Relaxed surfaces of TaNb2C3 (C2/m)

Miller indices refer to the conventional cell with roughly a = 5.5 Å, b = 9.6 Å, c = 5.5 Å, beta = 109.6°. A slab's termination, or an adsorbate's site, needn't be the most stable one. Unless it was free, the lattice is the bulk crystal's, which may come from another functional.

A (10-1) slab (30 C, 20 Nb and 10 Ta atoms), relaxed in r2SCAN:
60
Lattice="6.3295 0 0 0 9.4944 0 0 0 23.881" pbc="T T F"
C 3.189 0 7.409
C 6.308 0 7.401
C 3.178 3.151 7.398
C 6.319 3.153 7.438
C 3.178 6.343 7.398
C 6.319 6.341 7.438
Nb 1.588 1.578 7.597
Ta 4.746 1.578 7.601
Nb 1.59 4.747 7.587
Nb 4.743 4.747 7.595
Nb 1.588 7.916 7.597
Ta 4.746 7.916 7.601
Nb 0.038 0 9.714
Nb 3.13 0 9.707
C 1.575 1.597 9.714
C 4.756 1.594 9.676
Ta 0.027 3.17 9.711
Nb 3.135 3.181 9.707
C 1.559 4.747 9.697
C 4.768 4.747 9.693
Ta 0.027 6.325 9.711
Nb 3.135 6.314 9.707
C 1.575 7.897 9.714
C 4.756 7.901 9.676
C 0.01 0 11.938
C 3.152 0 11.943
Ta 1.581 1.579 11.941
Nb 4.746 1.573 11.941
C 6.329 3.15 11.927
Nb 1.581 4.747 11.941
Nb 4.746 4.747 11.941
C 6.329 6.345 11.927
Ta 1.581 7.915 11.941
Nb 4.746 7.922 11.941
C 3.163 3.15 11.954
C 3.163 6.345 11.954
Nb 0.032 0 14.174
Nb 3.125 0 14.167
C 1.588 1.597 14.167
C 4.736 1.594 14.205
Nb 0.028 3.181 14.174
Ta 3.136 3.17 14.17
C 1.604 4.747 14.184
C 4.725 4.747 14.188
Nb 0.028 6.314 14.174
Ta 3.136 6.325 14.17
C 1.588 7.897 14.167
C 4.736 7.901 14.205
Nb 1.574 1.578 16.284
Ta 4.746 1.578 16.28
Nb 1.572 4.747 16.294
Nb 4.749 4.747 16.286
Nb 1.574 7.916 16.284
Ta 4.746 7.916 16.28
C 3.173 3.153 16.443
C 3.173 6.341 16.443
C 3.184 0 16.48
C 6.303 0 16.472
C 6.314 3.151 16.483
C 6.314 6.343 16.483

A (131) slab (30 C, 20 Nb and 10 Ta atoms), relaxed in r2SCAN:
60
Lattice="7.0774 0 0 2.8336 8.4915 0 0 0 23.8846" pbc="T T F"
C 2.851 1.406 7.397
C 5.658 2.816 7.441
C 1.425 4.266 7.398
C 4.237 5.669 7.443
C 7.1 7.086 7.416
C 9.89 8.479 7.4
Ta 4.953 0.702 7.603
Nb 0.71 2.12 7.597
Nb 3.537 3.534 7.599
Nb 6.383 4.961 7.594
Ta 9.203 6.374 7.601
Nb 4.962 7.79 7.599
Nb 0.042 0.023 9.706
C 4.956 0.721 9.678
Nb 2.791 1.423 9.699
C 7.767 2.131 9.719
Ta 5.691 2.838 9.714
C 3.562 3.545 9.696
Nb 8.477 4.218 9.71
C 6.352 4.945 9.697
Ta 4.253 5.666 9.718
C 2.136 6.365 9.68
Nb 7.065 7.061 9.714
C 4.962 7.768 9.716
C 0.009 0.007 11.943
Nb 4.954 0.707 11.942
C 2.822 1.407 11.941
Ta 7.783 2.12 11.94
C 5.667 2.818 11.926
Nb 3.543 3.533 11.936
Nb 6.371 4.953 11.942
C 4.247 5.672 11.929
Nb 9.199 6.372 11.949
Ta 4.959 7.785 11.944
C 1.418 4.234 11.956
C 7.075 7.087 11.959
C 4.953 0.693 14.207
Nb 2.789 1.39 14.178
C 7.78 2.137 14.169
Nb 5.677 2.844 14.171
C 3.528 3.54 14.204
Ta 8.489 4.24 14.166
C 6.39 4.96 14.188
Nb 4.265 5.688 14.174
C 9.18 6.36 14.189
Ta 7.051 7.067 14.171
C 4.975 7.775 14.165
Nb 2.874 8.482 14.186
Ta 4.955 0.712 16.282
Nb 7.78 2.116 16.286
Ta 3.539 3.531 16.284
Nb 6.359 4.944 16.29
Nb 2.127 6.371 16.286
Nb 4.955 7.786 16.288
C 1.427 4.236 16.441
C 7.084 7.09 16.444
C 7.057 0.007 16.487
C 2.852 1.426 16.484
C 5.642 2.819 16.468
C 4.239 5.639 16.487
